Relaxed structures: Pm-3n Nb3Ge(100) on P63mc BeO(10-10)

3 cells of Nb3Ge(100) on 7 of BeO(10-10), with [010] along [1-21-3]; the film is strained by +4.4% and −0.5% in the plane and −1.2% along its normal. The learned potential PET-MAD placed the film on the substrate, for up to three pairs of terminations. DFT then relaxed up to 6 Å on each side of the interface, with the rest of the substrate held and the rest of the film rigid, and the same atoms of each slab alone.

The strained slab of Pm-3n Nb3Ge(100) alone (15 Ge and 45 Nb atoms), relaxed in r2SCAN+rVV10:
60
Lattice="2.6887 4.3662 0 -13.4435 8.7324 0 0 0 25.6" pbc="T T F"
Nb -1.051 2.324 7.233
Nb -3.18 3.712 7.232
Ge 1.469 3.746 7.173
Nb -5.532 5.235 7.233
Nb -7.661 6.623 7.232
Ge -3.012 6.657 7.173
Nb -10.013 8.146 7.233
Nb -12.142 9.534 7.232
Ge -7.493 9.568 7.173
Nb -0.771 5.201 8.166
Nb -5.252 8.112 8.166
Nb -9.733 11.023 8.166
Nb -0.537 0.481 9.634
Nb 0.787 2.643 9.633
Nb -5.018 3.392 9.634
Nb -3.694 5.553 9.633
Nb -9.499 6.303 9.634
Nb -8.175 8.464 9.633
Ge -2.115 3.017 9.686
Ge -6.596 5.928 9.686
Ge -11.078 8.839 9.686
Nb -0.772 5.201 10.879
Nb -5.253 8.112 10.879
Nb -9.734 11.022 10.879
Nb -1.001 2.274 12.149
Ge 1.47 3.746 12.147
Nb -3.232 3.76 12.146
Nb -5.482 5.185 12.149
Nb -7.713 6.671 12.146
Ge -3.011 6.657 12.147
Nb -9.963 8.096 12.149
Nb -12.194 9.582 12.146
Ge -7.493 9.568 12.147
Nb -0.771 5.199 13.417
Nb -5.252 8.11 13.417
Nb -9.734 11.021 13.417
Ge -2.12 3.019 14.604
Ge -6.601 5.93 14.604
Ge -11.082 8.84 14.604
Nb -0.541 0.49 14.71
Nb 0.785 2.64 14.71
Nb -5.022 3.401 14.71
Nb -3.696 5.551 14.71
Nb -9.503 6.312 14.71
Nb -8.178 8.461 14.71
Nb -0.771 5.205 16.042
Nb -5.253 8.115 16.042
Nb -9.734 11.026 16.042
Nb -1.037 2.301 17.136
Nb -3.193 3.739 17.137
Nb -5.518 5.212 17.136
Nb -7.674 6.65 17.137
Nb -9.999 8.123 17.136
Nb -12.155 9.56 17.137
Ge 1.467 3.748 17.225
Ge -3.015 6.659 17.225
Ge -7.496 9.57 17.225
Nb -0.775 5.203 18.399
Nb -5.256 8.114 18.399
Nb -9.738 11.025 18.399

The interface (98 Be, 15 Ge, 45 Nb and 98 O atoms), relaxed in r2SCAN+rVV10:
256
Lattice="2.6887 4.3662 0 -13.4435 8.7324 0 0 0 40.96" pbc="T T F"
O -2.69 2.743 6.739
O -0.001 2.743 6.739
O -10.756 7.109 6.739
O -8.067 7.109 6.739
O -5.379 7.109 6.739
O -2.69 7.109 6.739
O -10.756 11.476 6.739
Be -5.379 4.226 6.961
Be -2.69 4.226 6.961
Be -0.002 4.226 6.961
Be -10.756 8.592 6.961
Be -8.068 8.592 6.961
Be -5.379 8.592 6.961
Be -10.756 12.959 6.961
Be -1.345 2.197 7.373
Be 1.344 2.197 7.373
O -6.724 4.905 7.438
O -4.035 4.905 7.438
O -1.346 4.905 7.438
O 1.342 4.905 7.438
Be -9.411 6.563 7.373
Be -6.723 6.563 7.373
Be -4.034 6.563 7.373
Be -1.345 6.563 7.373
O -12.101 9.271 7.438
O -9.412 9.271 7.438
O -6.724 9.271 7.438
Be -9.411 10.929 7.373
O -4.034 2.722 9.031
O -1.345 2.722 9.031
O 1.343 2.722 9.031
O -9.412 7.088 9.031
O -6.723 7.088 9.031
O -4.034 7.088 9.031
O -9.412 11.454 9.031
Be -4.033 4.351 9.062
Be -1.344 4.351 9.062
Be 1.344 4.351 9.062
Be -12.099 8.717 9.062
Be -9.41 8.717 9.062
Be -6.722 8.717 9.062
Be -4.033 8.717 9.062
O 0 0.537 9.789
Be -2.689 2.193 9.783
Be -0.001 2.193 9.783
O -5.377 4.903 9.789
O -2.689 4.903 9.789
O 0 4.903 9.789
Be -8.066 6.559 9.783
Be -5.378 6.559 9.783
Be -2.689 6.559 9.783
O -10.755 9.27 9.789
O -8.066 9.27 9.789
O -5.377 9.27 9.789
Be -10.755 10.925 9.783
Be -8.066 10.925 9.783
Be 0 0 11.344
O -2.689 2.716 11.344
O 0 2.716 11.344
Be -5.377 4.366 11.344
Be -2.689 4.366 11.344
Be 0 4.366 11.344
O -10.755 7.082 11.344
O -8.066 7.082 11.344
O -5.377 7.082 11.344
O -2.689 7.082 11.344
Be -10.755 8.732 11.344
Be -8.066 8.732 11.344
Be -5.377 8.732 11.344
O -10.755 11.448 11.344
Be -1.344 2.183 12.12
Be 1.344 2.183 12.12
O -6.722 4.899 12.12
O -4.033 4.899 12.12
O -1.344 4.899 12.12
O 1.344 4.899 12.12
Be -9.41 6.549 12.12
Be -6.722 6.549 12.12
Be -4.033 6.549 12.12
Be -1.344 6.549 12.12
O -12.099 9.265 12.12
O -9.41 9.265 12.12
O -6.722 9.265 12.12
Be -9.41 10.915 12.12
O -4.033 2.716 13.672
O -1.344 2.716 13.672
O 1.344 2.716 13.672
Be -6.722 4.366 13.672
Be -4.033 4.366 13.672
Be -1.344 4.366 13.672
Be 1.344 4.366 13.672
O -9.41 7.082 13.672
O -6.722 7.082 13.672
O -4.033 7.082 13.672
Be -12.099 8.732 13.672
Be -9.41 8.732 13.672
Be -6.722 8.732 13.672
O -9.41 11.448 13.672
O 0 0.533 14.449
Be -2.689 2.183 14.449
Be 0 2.183 14.449
O -5.377 4.899 14.449
O -2.689 4.899 14.449
O 0 4.899 14.449
Be -8.066 6.549 14.449
Be -5.377 6.549 14.449
Be -2.689 6.549 14.449
O -10.755 9.265 14.449
O -8.066 9.265 14.449
O -5.377 9.265 14.449
Be -10.755 10.915 14.449
Be -8.066 10.915 14.449
Be 0 0 16.001
O -2.689 2.716 16.001
O 0 2.716 16.001
Be -5.377 4.366 16.001
Be -2.689 4.366 16.001
Be 0 4.366 16.001
O -10.755 7.082 16.001
O -8.066 7.082 16.001
O -5.377 7.082 16.001
O -2.689 7.082 16.001
Be -10.755 8.732 16.001
Be -8.066 8.732 16.001
Be -5.377 8.732 16.001
O -10.755 11.448 16.001
Be -1.344 2.183 16.777
Be 1.344 2.183 16.777
O -6.722 4.899 16.777
O -4.033 4.899 16.777
O -1.344 4.899 16.777
O 1.344 4.899 16.777
Be -9.41 6.549 16.777
Be -6.722 6.549 16.777
Be -4.033 6.549 16.777
Be -1.344 6.549 16.777
O -12.099 9.265 16.777
O -9.41 9.265 16.777
O -6.722 9.265 16.777
Be -9.41 10.915 16.777
O -4.024 2.724 18.315
O -1.335 2.712 18.349
Be -6.728 4.376 18.322
Be -4.024 4.377 18.314
Be -1.355 4.363 18.311
Be 1.359 4.364 18.329
O -9.418 7.085 18.34
O -6.725 7.091 18.326
O -4.023 7.087 18.33
Be -12.112 8.729 18.35
Be -9.416 8.735 18.342
Be -6.713 8.742 18.333
O 1.334 2.712 18.358
O -9.422 11.443 18.35
O -5.371 4.919 19.044
O -0.003 4.906 19.033
O -0.004 0.524 19.145
Be -2.7 2.193 19.095
Be -0.001 2.151 19.13
O -2.682 4.899 19.082
Be -8.065 6.537 19.102
Be -2.659 6.54 19.074
Be -5.388 6.565 19.074
O -10.779 9.256 19.122
O -8.061 9.27 19.085
O -5.368 9.271 19.094
Be -10.768 10.901 19.131
Be -8.066 10.908 19.114
Be -0.027 4.4 20.529
Be -5.37 4.396 20.572
O -2.643 7.119 20.639
Be -8.003 8.727 20.649
O -2.72 2.721 20.667
Be -2.678 4.362 20.691
O -10.752 7.08 20.727
O -8.056 7.079 20.668
O -5.369 7.126 20.665
Be -10.803 8.723 20.699
Be -5.349 8.766 20.734
O -10.77 11.424 20.713
O -0.035 2.709 20.787
Be 2.65 4.339 20.783
Be -3.995 6.56 21.154
O -1.326 4.903 21.33
O -4.033 5.02 21.286
O -9.402 9.293 21.31
Be -1.443 2.07 21.372
O -6.635 4.939 21.368
O 1.248 4.885 21.361
Be -9.376 6.437 21.404
Be -6.719 6.514 21.415
O -6.703 9.261 21.391
Be -9.418 10.867 21.39
Be -1.34 6.508 21.52
O -12.132 9.236 21.532
Be -12.057 10.831 21.561
Nb -0.15 3.823 22.942
Nb -5.024 4.986 23.212
Nb -9.348 8.598 23.289
Nb -12.136 9.096 23.931
Nb -3.312 3.135 24.439
Nb -6.706 8.239 24.431
Ge -8.055 10.853 24.407
Nb -2.032 5.332 24.484
Nb -7.814 5.974 24.506
Ge -3.83 7.666 24.494
Nb -10.966 11.282 24.474
Ge 1.132 5.124 24.633
Nb -0.38 2.946 25.503
Nb -4.992 5.568 25.677
Nb -9.395 8.656 25.723
Ge -11.656 10.098 26.919
Nb -6.939 10.062 26.945
Nb -9.161 11.546 26.944
Ge -2.654 4.215 26.965
Nb 2.055 4.254 26.998
Nb -0.201 5.697 26.977
Ge -7.181 7.139 26.97
Nb -2.443 7.115 26.955
Nb -4.73 8.582 26.983
Nb -0.406 2.788 28.183
Nb -4.895 5.68 28.204
Nb -9.433 8.647 28.211
Nb -3.342 3.141 29.482
Ge 0.914 4.972 29.48
Nb -1.998 5.353 29.482
Nb -7.823 6.052 29.482
Ge -3.567 7.883 29.48
Nb -6.479 8.264 29.482
Nb -12.305 8.963 29.482
Ge -8.049 10.794 29.48
Nb -10.96 11.174 29.482
Nb -0.432 2.79 30.787
Nb -4.913 5.701 30.787
Nb -9.395 8.612 30.787
Ge -2.675 4.249 31.929
Ge -7.156 7.16 31.929
Ge -11.637 10.07 31.929
Nb 2.031 4.237 32.012
Nb -0.203 5.713 32.01
Nb -2.45 7.148 32.012
Nb -4.685 8.624 32.01
Nb -6.932 10.058 32.012
Nb -9.166 11.535 32.01
Nb -0.424 2.792 33.45
Nb -4.905 5.702 33.45
Nb -9.386 8.613 33.45
Nb -3.35 3.235 34.372
Ge 0.917 4.977 34.412
Nb -1.984 5.258 34.375
Nb -7.831 6.146 34.372
Ge -3.565 7.888 34.412
Nb -6.465 8.169 34.375
Nb -12.312 9.057 34.372
Ge -8.046 10.799 34.412
Nb -10.946 11.08 34.375

The strained slab of Pm-3n Nb3Ge(100) alone (15 Ge and 45 Nb atoms), relaxed in r2SCAN+rVV10:
60
Lattice="2.6887 4.3662 0 -13.4435 8.7324 0 0 0 25.6" pbc="T T F"
Nb -0.421 3.209 7.233
Nb -4.902 6.119 7.233
Nb -9.383 9.03 7.233
Ge 0.925 5.392 8.385
Ge -3.557 8.302 8.385
Ge -8.038 11.213 8.386
Nb -3.298 3.588 8.476
Nb -2.022 5.74 8.476
Nb -7.779 6.499 8.476
Nb -6.503 8.651 8.476
Nb -12.26 9.409 8.476
Nb -10.984 11.562 8.476
Nb -0.418 3.208 9.61
Nb -4.899 6.119 9.61
Nb -9.38 9.03 9.61
Nb 2.046 4.649 10.919
Nb -0.195 6.134 10.919
Nb -2.436 7.56 10.919
Nb -4.676 9.045 10.919
Nb -6.917 10.471 10.919
Nb -9.157 11.956 10.919
Ge -2.66 4.664 10.961
Ge -7.141 7.575 10.961
Ge -11.622 10.486 10.961
Nb -0.42 3.209 12.198
Nb -4.901 6.119 12.198
Nb -9.382 9.03 12.198
Nb -3.33 3.559 13.459
Ge 0.926 5.39 13.457
Nb -1.986 5.77 13.458
Nb -7.811 6.469 13.459
Ge -3.555 8.301 13.457
Nb -6.467 8.681 13.458
Nb -12.293 9.38 13.459
Ge -8.037 11.211 13.457
Nb -10.948 11.592 13.458
Nb -0.42 3.208 14.763
Nb -4.901 6.118 14.763
Nb -9.383 9.029 14.763
Ge -2.663 4.666 15.905
Ge -7.144 7.577 15.905
Ge -11.625 10.488 15.905
Nb 2.042 4.654 15.988
Nb -0.192 6.131 15.987
Nb -2.439 7.565 15.988
Nb -4.673 9.041 15.987
Nb -6.92 10.476 15.988
Nb -9.154 11.952 15.987
Nb -0.412 3.209 17.426
Nb -4.893 6.12 17.426
Nb -9.374 9.031 17.426
Nb -3.338 3.653 18.349
Nb -7.819 6.563 18.349
Nb -12.3 9.474 18.349
Ge 0.928 5.394 18.389
Nb -1.972 5.675 18.352
Ge -3.553 8.305 18.389
Nb -6.453 8.586 18.352
Ge -8.034 11.216 18.389
Nb -10.934 11.497 18.352
